Relaxed crystal structures

Cd5OS4 (I-4m2), relaxed in r2SCAN:
{"group": "I-4m2", "cell": {"a": 4.093, "c": 27.639}, "sites": [["Cd", "2a", 0, 0, 0], ["Cd", "4e", 0, 0, 0.2165], ["Cd", "4e", 0, 0, 0.3913], ["O", "2c", 0, 0.5, 0.25], ["S", "4f", 0, 0.5, 0.0543], ["S", "4f", 0, 0.5, 0.6627]]}

Cd5OS4 (I-4), relaxed in r2SCAN:
{"group": "I-4", "cell": {"a": 9.018, "c": 5.706}, "sites": [["O", "2a", 0, 0, 0], ["S", "8g", 0.2079, 0.3974, 0.0001], ["Cd", "8g", 0.0883, 0.183, 0.2186], ["Cd", "2d", 0, 0.5, 0.75]]}

La2InTe (Cmcm), relaxed in r2SCAN:
{"group": "Cmcm", "cell": {"a": 4.741, "b": 25.114, "c": 4.549}, "sites": [["La", "4c", 0, 0.064, 0.25], ["La", "4c", 0, 0.321, 0.25], ["In", "4c", 0, 0.4601, 0.25], ["Te", "4c", 0, 0.1916, 0.25]]}

La2InTe (Fm-3m), relaxed in r2SCAN:
{"group": "Fm-3m", "cell": {"a": 7.954}, "sites": [["La", "8c", 0.25, 0.25, 0.25], ["In", "4a", 0, 0, 0], ["Te", "4b", 0.5, 0.5, 0.5]]}

Ba4P2O (Cmce), relaxed in r2SCAN:
{"group": "Cmce", "cell": {"a": 7.171, "b": 16.636, "c": 7.488}, "sites": [["Ba", "8e", 0.25, 0.018, 0.25], ["Ba", "8f", 0, 0.1765, 0.9389], ["P", "8f", 0, 0.1352, 0.5213], ["O", "4a", 0, 0, 0]]}

Ba4P2O (P21/c), relaxed in r2SCAN:
{"group": "P2_1/c", "cell": {"a": 9.084, "b": 7.479, "c": 7.179, "beta": 113.46}, "sites": [["Ba", "4e", 0.0359, 0.2315, 0.2853], ["Ba", "4e", 0.3524, 0.9396, 0.1718], ["P", "4e", 0.2715, 0.521, 0.1469], ["O", "2a", 0, 0, 0]]}

Ba4P2O (P21/c), relaxed in HSEsol:
{"group": "P2_1/c", "cell": {"a": 8.951, "b": 7.401, "c": 7.071, "beta": 113.37}, "sites": [["Ba", "4e", 0.035, 0.2368, 0.2801], ["Ba", "4e", 0.3525, 0.9401, 0.1734], ["P", "4e", 0.27, 0.5221, 0.1426], ["O", "2a", 0, 0, 0]]}
